Relaxed point defects in CHfN4Sc3Zr (P63mc)

Each is one defect in a periodic cell, named by the atoms that it adds and removes. Nearby atoms may have rearranged, and its site needn't be the most stable one. Unless it was free, the lattice is the bulk crystal's, which may come from another functional.

Cu in place of one Sc atom (C14CuHf14N56Sc41Zr14), relaxed in r2SCAN:
140
Lattice="-8.0468 -2.7875 0 6.4375 -5.575 0 0 0 26.5195" pbc="T T T"
C -1.609 -6.504 0.012
Hf -4.843 -4.629 1.398
Hf 1.631 -4.641 1.398
Hf -3.219 -1.858 1.403
Hf -0.007 -1.88 1.398
Hf -0.028 -7.412 1.456
Hf -1.614 -4.681 1.456
Hf 4.86 -4.632 1.456
N -3.29 -5.535 2.57
N 0.071 -5.533 2.57
N 1.609 -2.788 2.641
N 0.001 -0.082 2.57
N 3.241 -5.568 2.655
N -4.845 -2.772 2.655
N -1.614 -2.81 2.655
Sc 1.577 -6.509 4.058
Sc -6.459 -3.688 4.05
Sc -3.198 -3.742 4.058
Sc -0.014 -3.749 4.05
Sc 3.254 -3.712 4.05
Sc -1.598 -0.899 4.058
Cu -1.609 -6.504 4.534
N 0.071 -7.476 5.322
N -4.816 -4.66 5.264
N 4.756 -4.686 5.322
N -1.608 -4.563 5.322
N 1.591 -4.649 5.264
N -3.219 -1.858 5.261
N 0.006 -1.841 5.264
Sc -1.608 -8.352 6.581
Sc -3.211 -5.581 6.581
Sc -0.01 -5.579 6.581
Sc 3.222 -5.575 6.596
Sc -4.83 -2.785 6.596
Sc -1.611 -2.791 6.596
Sc 1.609 -2.788 6.594
N -1.609 -6.504 7.88
N 1.611 -6.504 7.893
N -6.437 -3.724 7.886
N -3.22 -3.715 7.893
N 0.006 -3.712 7.886
N 3.212 -3.714 7.886
N -1.611 -0.931 7.893
Sc -0.001 -7.435 9.14
Sc -4.826 -4.648 9.136
Sc -1.608 -4.646 9.14
Sc 1.606 -4.647 9.136
Sc 4.827 -4.644 9.14
Sc -3.219 -1.858 9.14
Sc 0.001 -1.855 9.136
N -3.219 -5.576 10.491
N 0 -5.574 10.491
N 3.22 -5.574 10.494
N -4.829 -2.787 10.494
N -1.609 -2.789 10.494
N 1.609 -2.788 10.497
N 0.001 0 10.491
Zr -1.609 -6.504 11.778
Zr 1.61 -6.504 11.781
Zr -6.439 -3.716 11.781
Zr -3.219 -3.717 11.781
Zr 0 -3.718 11.781
Zr 3.22 -3.716 11.781
Zr -1.609 -0.93 11.781
C 0 -7.434 13.259
C -4.828 -4.646 13.259
C -1.609 -4.646 13.259
C 1.609 -4.646 13.259
C 4.828 -4.645 13.259
C -3.219 -1.858 13.261
C 0 -1.858 13.259
Hf -1.609 -6.504 14.67
Hf 1.609 -6.504 14.672
Hf -6.436 -3.717 14.672
Hf -3.219 -3.717 14.672
Hf 0 -3.716 14.672
Hf 3.218 -3.718 14.672
Hf -1.609 -0.929 14.672
N -3.218 -5.575 15.923
N 0 -5.575 15.923
N 3.218 -5.575 15.923
N -4.828 -2.788 15.923
N -1.609 -2.787 15.923
N 1.609 -2.788 15.923
N 0 0 15.923
Sc 0 -7.433 17.309
Sc -4.828 -4.646 17.309
Sc -1.61 -4.646 17.309
Sc 1.609 -4.646 17.309
Sc 4.828 -4.646 17.309
Sc -3.219 -1.858 17.308
Sc 0 -1.858 17.309
N -1.609 -6.504 18.535
N 1.609 -6.505 18.535
N -6.437 -3.716 18.534
N -3.218 -3.717 18.535
N 0 -3.717 18.534
N 3.219 -3.717 18.534
N -1.61 -0.929 18.535
Sc -3.218 -5.575 19.855
Sc 0 -5.576 19.855
Sc 3.218 -5.575 19.854
Sc -4.827 -2.788 19.854
Sc -1.609 -2.787 19.854
Sc 1.609 -2.788 19.855
Sc 0 0.001 19.855
N -0.001 -7.433 21.14
N -4.828 -4.646 21.137
N -1.61 -4.647 21.14
N 1.609 -4.646 21.137
N 4.829 -4.646 21.14
N -3.219 -1.858 21.138
N 0 -1.858 21.137
Sc -1.609 -6.504 22.406
Sc 1.609 -6.506 22.398
Sc -6.436 -3.715 22.396
Sc -3.217 -3.716 22.398
Sc -0.002 -3.717 22.396
Sc 3.22 -3.719 22.396
Sc -1.611 -0.928 22.398
N 3.22 -5.574 23.74
N -4.83 -2.787 23.74
N -1.609 -2.789 23.74
N 1.609 -2.788 23.735
N -1.61 -8.36 23.75
N -3.216 -5.576 23.75
N -0.002 -5.577 23.75
Zr -4.827 -4.648 25.027
Zr 1.607 -4.645 25.027
Zr -3.219 -1.858 25.035
Zr 0.001 -1.857 25.027
Zr 0.004 -7.436 25.058
Zr -1.609 -4.641 25.058
Zr 4.824 -4.648 25.058
C 1.617 -6.509 26.507
C -6.444 -3.715 26.491
C -3.219 -3.708 26.507
C 0.002 -3.724 26.491
C 3.224 -3.712 26.491
C -1.617 -0.934 26.507

Cu in place of one Hf atom (C14CuHf13N56Sc42Zr14), relaxed in r2SCAN:
140
Lattice="-8.0468 -2.7875 0 6.4375 -5.575 0 0 0 26.5195" pbc="T T T"
C -1.612 -6.506 0.001
C 1.607 -6.506 0.001
C -6.439 -3.718 0.001
C -3.221 -3.718 0.001
C -0.003 -3.718 0.001
C 3.216 -3.719 0.001
C -1.612 -0.931 0.001
Hf -0.01 -7.439 1.415
Hf -4.838 -4.651 1.415
Hf -1.619 -4.653 1.416
Hf 1.601 -4.653 1.415
Hf 4.819 -4.652 1.415
Hf -3.228 -1.865 1.416
Hf -0.01 -1.865 1.415
N -3.228 -5.581 2.665
N -0.009 -5.58 2.665
N 3.209 -5.581 2.666
N -4.837 -2.794 2.666
N -1.618 -2.793 2.666
N 1.601 -2.793 2.665
N -0.009 -0.006 2.665
Sc -1.622 -6.512 4.055
Sc 1.598 -6.511 4.054
Sc -6.449 -3.724 4.053
Sc -3.232 -3.724 4.054
Sc -0.012 -3.724 4.053
Sc 3.207 -3.725 4.053
Sc -1.62 -0.938 4.054
N -0.015 -7.442 5.28
N -4.843 -4.655 5.279
N -1.623 -4.655 5.28
N 1.596 -4.655 5.279
N 4.815 -4.654 5.28
N -3.233 -1.867 5.28
N -0.013 -1.868 5.279
Sc -3.235 -5.584 6.601
Sc -0.016 -5.586 6.6
Sc 3.206 -5.584 6.598
Sc -4.847 -2.795 6.6
Sc -1.626 -2.802 6.599
Sc 1.594 -2.797 6.595
Sc -0.016 -0.01 6.601
N -1.628 -6.517 7.894
N 1.588 -6.515 7.881
N -6.456 -3.728 7.886
N -3.239 -3.732 7.883
N -0.019 -3.729 7.884
N 3.201 -3.727 7.885
N -1.624 -0.94 7.883
Sc -4.848 -4.654 9.137
Sc 1.591 -4.66 9.131
Sc -3.239 -1.871 9.137
Sc -0.02 -1.872 9.134
Sc -0.031 -7.438 9.162
Sc -1.631 -4.672 9.161
Sc 4.819 -4.653 9.155
N -3.236 -5.593 10.507
N -0.03 -5.592 10.505
N 3.195 -5.592 10.464
N -4.849 -2.799 10.487
N -1.636 -2.815 10.477
N 1.58 -2.794 10.482
N -0.018 -0.007 10.51
Zr 1.577 -6.525 11.772
Zr -6.468 -3.732 11.786
Zr -3.242 -3.736 11.784
Zr -0.024 -3.735 11.768
Zr 3.194 -3.741 11.767
Zr -1.644 -0.941 11.769
Zr -1.661 -6.535 11.975
C 0.062 -7.452 13.23
C 1.57 -4.651 13.242
C 4.67 -4.738 13.156
C -1.604 -4.583 13.231
C -4.82 -4.666 13.255
C -3.22 -1.876 13.255
C 0.016 -1.832 13.256
Cu -1.108 -6.216 14.529
Hf 1.643 -6.489 14.668
Hf -3.139 -3.745 14.679
Hf 0.059 -3.718 14.674
Hf 3.325 -3.653 14.675
Hf -6.454 -3.638 14.69
Hf -1.542 -0.855 14.668
N 3.276 -5.556 15.911
N -1.597 -2.802 15.917
N 1.637 -2.773 15.915
N -4.827 -2.747 15.916
N -3.319 -5.502 16.005
N 0.119 -5.502 16.005
N 0.01 -0.121 16.003
Sc -0.007 -7.404 17.27
Sc -1.591 -4.663 17.268
Sc -4.816 -4.63 17.318
Sc 1.631 -4.633 17.309
Sc 4.874 -4.619 17.265
Sc 0.018 -1.851 17.32
Sc -3.197 -1.848 17.313
N -1.594 -6.494 18.512
N 1.634 -6.498 18.542
N -3.205 -3.696 18.544
N -1.603 -0.926 18.544
N -6.43 -3.703 18.556
N 0.015 -3.716 18.554
N 3.236 -3.705 18.553
Sc -1.599 -8.357 19.854
Sc -3.21 -5.566 19.853
Sc 0.015 -5.566 19.853
Sc 3.238 -5.565 19.85
Sc -4.822 -2.773 19.852
Sc -1.6 -2.788 19.853
Sc 1.621 -2.781 19.862
N 0.008 -7.425 21.142
N -4.817 -4.64 21.146
N -1.6 -4.642 21.142
N 1.618 -4.64 21.147
N 4.84 -4.638 21.142
N -3.209 -1.852 21.15
N 0.009 -1.851 21.147
Sc -1.602 -6.499 22.398
Sc 1.618 -6.498 22.4
Sc -6.431 -3.712 22.401
Sc -3.213 -3.711 22.4
Sc 0.007 -3.712 22.402
Sc 3.227 -3.712 22.401
Sc -1.602 -0.926 22.4
N -1.604 -8.359 23.754
N -3.214 -5.572 23.754
N 0.005 -5.571 23.754
N 3.224 -5.571 23.753
N -4.824 -2.784 23.753
N -1.604 -2.785 23.753
N 1.614 -2.784 23.754
Zr 0.005 -7.429 25.041
Zr -4.823 -4.642 25.041
Zr -1.605 -4.643 25.042
Zr 1.614 -4.642 25.041
Zr 4.833 -4.643 25.042
Zr -3.214 -1.855 25.042
Zr 0.005 -1.855 25.042

Cu in place of one Zr atom (C14CuHf14N56Sc42Zr13), relaxed in r2SCAN:
140
Lattice="-8.0468 -2.7875 0 6.4375 -5.575 0 0 0 26.5195" pbc="T T T"
C -1.61 -6.505 -0.001
C 1.609 -6.504 -0.001
C -6.438 -3.718 -0.001
C -3.22 -3.717 -0.001
C -0.001 -3.717 -0.001
C 3.217 -3.718 -0.001
C -1.611 -0.93 -0.001
Hf 0.01 -7.427 1.415
Hf -4.818 -4.639 1.415
Hf -1.6 -4.64 1.415
Hf 1.619 -4.639 1.415
Hf 4.839 -4.64 1.415
Hf -3.208 -1.852 1.414
Hf 0.01 -1.852 1.415
N -1.6 -8.357 2.663
N -3.21 -5.57 2.663
N 0.009 -5.569 2.663
N 3.228 -5.569 2.664
N -4.82 -2.782 2.663
N -1.601 -2.782 2.664
N 1.618 -2.782 2.663
Sc -1.596 -6.496 4.055
Sc 1.623 -6.495 4.053
Sc -6.425 -3.708 4.052
Sc -3.206 -3.708 4.053
Sc 0.013 -3.709 4.051
Sc 3.233 -3.709 4.052
Sc -1.596 -0.922 4.053
N 0.016 -7.421 5.282
N -4.811 -4.636 5.278
N -1.594 -4.638 5.282
N 1.625 -4.636 5.278
N 4.847 -4.635 5.282
N -3.202 -1.848 5.276
N 0.017 -1.847 5.277
Sc -1.591 -8.352 6.597
Sc -3.2 -5.561 6.598
Sc 0.022 -5.563 6.599
Sc 3.245 -5.561 6.601
Sc -4.814 -2.769 6.599
Sc -1.592 -2.783 6.599
Sc 1.629 -2.777 6.59
N -1.584 -6.488 7.911
N 1.642 -6.491 7.888
N -6.418 -3.699 7.873
N -3.195 -3.692 7.885
N 0.026 -3.709 7.876
N 3.243 -3.701 7.877
N -1.591 -0.92 7.884
Sc -4.806 -4.621 9.129
Sc 1.643 -4.628 9.139
Sc -3.186 -1.841 9.138
Sc 0.028 -1.847 9.127
Sc 0.003 -7.398 9.174
Sc -1.583 -4.658 9.175
Sc 4.882 -4.616 9.173
N -3.294 -5.5 10.421
N 0.115 -5.506 10.433
N 0.021 -0.099 10.423
N 3.285 -5.548 10.514
N -1.579 -2.789 10.51
N 1.652 -2.768 10.513
N -4.811 -2.742 10.511
Zr 1.664 -6.475 11.79
Zr -3.113 -3.735 11.778
Zr 0.076 -3.708 11.784
Zr -6.427 -3.617 11.766
Zr 3.356 -3.642 11.78
Zr -1.511 -0.837 11.788
Cu -1.081 -6.203 11.939
C 0.043 -7.454 13.275
C -4.835 -4.671 13.258
C 1.562 -4.659 13.277
C 4.67 -4.736 13.349
C -1.613 -4.6 13.274
C -3.229 -1.882 13.264
C 0.002 -1.84 13.26
Hf -1.685 -6.55 14.466
Hf 1.558 -6.534 14.685
Hf 3.174 -3.751 14.688
Hf -6.489 -3.74 14.669
Hf -3.261 -3.749 14.67
Hf -0.043 -3.746 14.689
Hf -1.666 -0.955 14.684
N -3.25 -5.599 15.916
N -0.034 -5.595 15.926
N -4.862 -2.806 15.931
N -1.646 -2.822 15.941
N 1.568 -2.8 15.937
N -0.031 -0.016 15.914
N 3.181 -5.599 15.959
Sc -0.044 -7.443 17.284
Sc -4.858 -4.661 17.31
Sc -1.64 -4.68 17.285
Sc 1.58 -4.667 17.317
Sc 4.81 -4.658 17.29
Sc -3.25 -1.876 17.311
Sc -0.03 -1.877 17.313
N -1.638 -6.522 18.53
N 1.579 -6.521 18.545
N -6.466 -3.733 18.539
N -3.248 -3.737 18.541
N -0.028 -3.733 18.543
N 3.192 -3.732 18.541
N -1.635 -0.946 18.541
Sc -3.243 -5.588 19.85
Sc -0.023 -5.59 19.851
Sc 3.199 -5.589 19.853
Sc -4.855 -2.799 19.85
Sc -1.634 -2.806 19.851
Sc 1.586 -2.801 19.856
Sc -0.024 -0.014 19.85
N -0.022 -7.446 21.144
N -4.849 -4.659 21.145
N -1.63 -4.659 21.144
N 1.589 -4.658 21.144
N 4.808 -4.658 21.143
N -3.239 -1.871 21.144
N -0.02 -1.871 21.144
Sc -1.627 -6.515 22.396
Sc 1.592 -6.514 22.398
Sc -6.455 -3.727 22.398
Sc -3.237 -3.727 22.397
Sc -0.018 -3.727 22.398
Sc 3.202 -3.727 22.398
Sc -1.626 -0.941 22.397
N -3.232 -5.584 23.753
N -0.013 -5.582 23.752
N 3.205 -5.583 23.752
N -4.842 -2.796 23.751
N -1.622 -2.796 23.751
N 1.596 -2.796 23.753
N -0.013 -0.008 23.753
Zr -0.014 -7.441 25.041
Zr -4.842 -4.653 25.041
Zr -1.623 -4.655 25.041
Zr 1.597 -4.655 25.041
Zr 4.815 -4.654 25.041
Zr -3.232 -1.867 25.041
Zr -0.014 -1.868 25.041

Cu in place of one C atom (C13CuHf14N56Sc42Zr14), relaxed in r2SCAN:
140
Lattice="-8.0468 -2.7875 0 6.4375 -5.575 0 0 0 26.5195" pbc="T T T"
C 1.579 -6.526 0.008
C -6.442 -3.687 0.009
C -3.181 -3.731 0.008
C -0.02 -3.736 0.009
C 3.249 -3.725 0.009
C -1.612 -0.89 0.008
Hf -4.797 -4.688 1.426
Hf 1.559 -4.65 1.426
Hf -3.217 -1.858 1.404
Hf 0.024 -1.81 1.426
Hf 0.109 -7.504 1.504
Hf 4.715 -4.702 1.504
Hf -1.6 -4.517 1.504
N -3.237 -5.564 2.709
N 0.021 -5.562 2.709
N 3.208 -5.58 2.708
N -4.815 -2.794 2.708
N -1.607 -2.773 2.708
N 1.611 -2.787 2.672
N 0.002 -0.022 2.709
Sc -1.608 -6.503 4.043
Sc 1.616 -6.496 4.084
Sc -6.441 -3.723 4.084
Sc -3.226 -3.715 4.084
Sc 0.01 -3.717 4.084
Sc 3.217 -3.708 4.084
Sc -1.604 -0.936 4.084
N 0.001 -7.435 5.306
N -4.83 -4.646 5.31
N -1.605 -4.645 5.306
N 1.612 -4.641 5.31
N 4.828 -4.643 5.306
N -3.217 -1.857 5.312
N 0.004 -1.86 5.31
Sc -1.606 -8.357 6.611
Sc -3.213 -5.577 6.611
Sc -0.003 -5.575 6.611
Sc 3.222 -5.573 6.617
Sc -4.828 -2.785 6.617
Sc -1.608 -2.788 6.617
Sc 1.611 -2.787 6.62
N -1.607 -6.503 7.9
N 1.611 -6.503 7.902
N -6.435 -3.715 7.903
N -3.217 -3.716 7.902
N 0.001 -3.716 7.903
N 3.221 -3.716 7.903
N -1.607 -0.928 7.902
Sc 0.002 -7.432 9.153
Sc -4.825 -4.645 9.152
Sc -1.607 -4.645 9.153
Sc 1.61 -4.646 9.152
Sc 4.83 -4.645 9.153
Sc -3.217 -1.857 9.152
Sc 0.001 -1.856 9.152
N -3.217 -5.574 10.499
N 0.002 -5.573 10.499
N 3.221 -5.574 10.5
N -8.044 -2.786 10.5
N -4.826 -2.786 10.5
N -1.608 -2.786 10.5
N 1.611 -2.786 10.5
Zr -1.607 -6.503 11.787
Zr 1.611 -6.504 11.786
Zr -6.436 -3.716 11.787
Zr -3.216 -3.715 11.787
Zr 0.002 -3.716 11.787
Zr 3.221 -3.715 11.787
Zr -1.608 -0.928 11.786
C 0.002 -7.432 13.259
C -4.826 -4.646 13.259
C -1.607 -4.644 13.259
C 1.61 -4.644 13.259
C 4.83 -4.645 13.259
C -3.217 -1.857 13.259
C 0.003 -1.857 13.259
Hf -1.608 -6.503 14.669
Hf 1.611 -6.503 14.669
Hf -6.436 -3.716 14.67
Hf -3.217 -3.715 14.669
Hf 0.002 -3.716 14.67
Hf 3.221 -3.715 14.67
Hf -1.608 -0.928 14.669
N -3.217 -5.575 15.918
N 0.001 -5.573 15.918
N 3.221 -5.574 15.918
N -8.044 -2.786 15.918
N -4.826 -2.786 15.918
N -1.608 -2.786 15.918
N 1.611 -2.786 15.917
Sc 0.001 -7.432 17.299
Sc -4.825 -4.645 17.3
Sc -1.608 -4.645 17.299
Sc 1.61 -4.646 17.3
Sc 4.83 -4.644 17.299
Sc -3.217 -1.857 17.299
Sc 0.001 -1.856 17.3
N -1.608 -6.503 18.522
N 1.611 -6.503 18.52
N -6.436 -3.715 18.519
N -3.217 -3.716 18.52
N 0.001 -3.716 18.519
N 3.221 -3.716 18.519
N -1.608 -0.928 18.52
Sc -1.606 -8.357 19.843
Sc -3.214 -5.578 19.843
Sc -0.003 -5.575 19.843
Sc 3.222 -5.574 19.837
Sc -4.827 -2.785 19.837
Sc -1.608 -2.788 19.837
Sc 1.611 -2.786 19.834
N 0 -7.436 21.115
N -4.831 -4.646 21.114
N -1.604 -4.645 21.115
N 1.612 -4.641 21.114
N 4.828 -4.641 21.115
N -3.217 -1.857 21.109
N 0.005 -1.861 21.113
Sc -1.608 -6.503 22.404
Sc 1.617 -6.497 22.369
Sc -6.439 -3.722 22.37
Sc -3.226 -3.714 22.369
Sc 0.009 -3.715 22.37
Sc 3.216 -3.709 22.37
Sc -1.605 -0.936 22.369
N -3.236 -5.566 23.707
N 0.018 -5.562 23.707
N 3.208 -5.576 23.703
N -4.819 -2.796 23.703
N -1.603 -2.775 23.703
N 0.003 -0.019 23.707
N 1.611 -2.786 23.752
Zr 0.103 -7.504 24.951
Zr -4.795 -4.679 25.035
Zr 1.565 -4.655 25.035
Zr 4.716 -4.696 24.951
Zr -1.596 -4.521 24.951
Zr -3.217 -1.858 25.042
Zr 0.016 -1.812 25.035
Cu -1.607 -6.503 26.495

Cu in place of one N atom (C14CuHf14N55Sc42Zr14), relaxed in r2SCAN:
140
Lattice="-8.0468 -2.7875 0 6.4375 -5.575 0 0 0 26.5195" pbc="T T T"
Hf 0.002 -7.433 1.402
Hf -4.828 -4.644 1.402
Hf -1.608 -4.647 1.402
Hf 1.611 -4.645 1.401
Hf 4.829 -4.645 1.402
Hf -3.216 -1.857 1.402
Hf 0.001 -1.858 1.402
N -3.217 -5.574 2.648
N 0.002 -5.575 2.647
N 3.221 -5.574 2.647
N -8.045 -2.787 2.649
N -4.827 -2.787 2.648
N -1.608 -2.787 2.648
N 1.611 -2.787 2.647
Sc -1.61 -6.508 4.033
Sc 1.609 -6.505 4.026
Sc -6.439 -3.713 4.033
Sc -3.217 -3.716 4.02
Sc 0.002 -3.714 4.026
Sc 3.222 -3.718 4.026
Sc -1.603 -0.928 4.033
N 0.002 -7.433 5.251
N -4.825 -4.646 5.252
N -1.609 -4.644 5.252
N 1.611 -4.645 5.25
N 4.829 -4.645 5.251
N -3.218 -1.859 5.252
N 0.001 -1.858 5.251
Sc -3.215 -5.556 6.56
Sc -0.003 -5.566 6.552
Sc 3.215 -5.583 6.552
Sc -8.046 -2.787 6.594
Sc -4.812 -2.798 6.56
Sc -1.625 -2.794 6.56
Sc 1.62 -2.787 6.552
N -1.612 -6.495 7.845
N 1.629 -6.497 7.845
N -6.427 -3.717 7.845
N -0.001 -3.735 7.844
N 3.205 -3.704 7.845
N -1.614 -0.936 7.845
N -3.217 -3.716 7.858
Sc 0.129 -7.362 9.036
Sc 4.704 -4.57 9.036
Sc -0.002 -2.004 9.036
Sc -1.624 -4.678 9.143
Sc -4.847 -4.615 9.143
Sc 1.611 -4.645 9.146
Sc -3.181 -1.856 9.142
Cu -8.045 -2.787 10.447
N -3.228 -5.564 10.482
N 0.006 -5.55 10.483
N 3.197 -5.582 10.483
N -4.813 -2.783 10.482
N -1.611 -2.801 10.481
N 1.629 -2.803 10.483
Zr 1.559 -6.512 11.764
Zr 3.254 -3.757 11.764
Zr -3.217 -3.716 11.765
Zr 0.02 -3.667 11.764
Zr -1.594 -6.359 11.913
Zr -6.318 -3.801 11.913
Zr -1.74 -0.988 11.913
C -0.01 -7.43 13.319
C -4.813 -4.65 13.289
C 4.834 -4.656 13.319
C -1.609 -4.63 13.289
C 1.611 -4.645 13.258
C -3.228 -1.866 13.289
C 0.01 -1.848 13.319
Hf -1.602 -6.513 14.743
Hf 1.602 -6.503 14.675
Hf -6.448 -3.714 14.743
Hf -3.217 -3.715 14.696
Hf 0.007 -3.706 14.675
Hf 3.226 -3.723 14.675
Hf -1.6 -0.917 14.742
N -1.607 -8.361 15.991
N -3.222 -5.568 15.953
N 0.009 -5.569 15.957
N 3.214 -5.57 15.957
N -4.819 -2.783 15.953
N -1.609 -2.793 15.953
N 1.612 -2.793 15.957
Sc 0.004 -7.431 17.341
Sc -4.824 -4.649 17.331
Sc -1.604 -4.64 17.331
Sc 1.612 -4.644 17.319
Sc 4.829 -4.643 17.341
Sc -3.221 -1.856 17.331
Sc 0.002 -1.858 17.341
N -1.606 -6.5 18.563
N 1.613 -6.503 18.561
N -6.434 -3.717 18.563
N -3.216 -3.715 18.557
N 0.001 -3.716 18.561
N 3.221 -3.713 18.561
N -1.609 -0.928 18.563
Sc -3.215 -5.573 19.872
Sc 0.003 -5.572 19.869
Sc 3.219 -5.574 19.869
Sc -8.045 -2.786 19.875
Sc -4.826 -2.787 19.872
Sc -1.608 -2.785 19.872
Sc 1.613 -2.788 19.869
N 0.003 -7.432 21.154
N -4.825 -4.645 21.155
N -1.607 -4.644 21.155
N 1.612 -4.644 21.155
N 4.83 -4.644 21.154
N -3.217 -1.857 21.155
N 0.002 -1.857 21.154
Sc -1.607 -6.502 22.406
Sc 1.611 -6.503 22.405
Sc -6.435 -3.716 22.406
Sc -3.217 -3.715 22.406
Sc 0.002 -3.715 22.405
Sc 3.221 -3.715 22.405
Sc -1.608 -0.928 22.406
N -3.217 -5.574 23.752
N 0.002 -5.574 23.752
N 3.221 -5.574 23.752
N -8.045 -2.786 23.752
N -4.826 -2.786 23.752
N -1.607 -2.786 23.752
N 1.612 -2.786 23.752
Zr 0.002 -7.433 25.037
Zr -4.826 -4.645 25.038
Zr -1.607 -4.644 25.038
Zr 1.611 -4.645 25.037
Zr 4.83 -4.644 25.037
Zr -3.218 -1.857 25.038
Zr 0.001 -1.857 25.037
C -1.608 -6.503 26.51
C 1.611 -6.503 26.51
C -6.436 -3.716 26.51
C -3.217 -3.716 26.509
C 0.002 -3.716 26.51
C 3.221 -3.716 26.51
C -1.608 -0.928 26.51
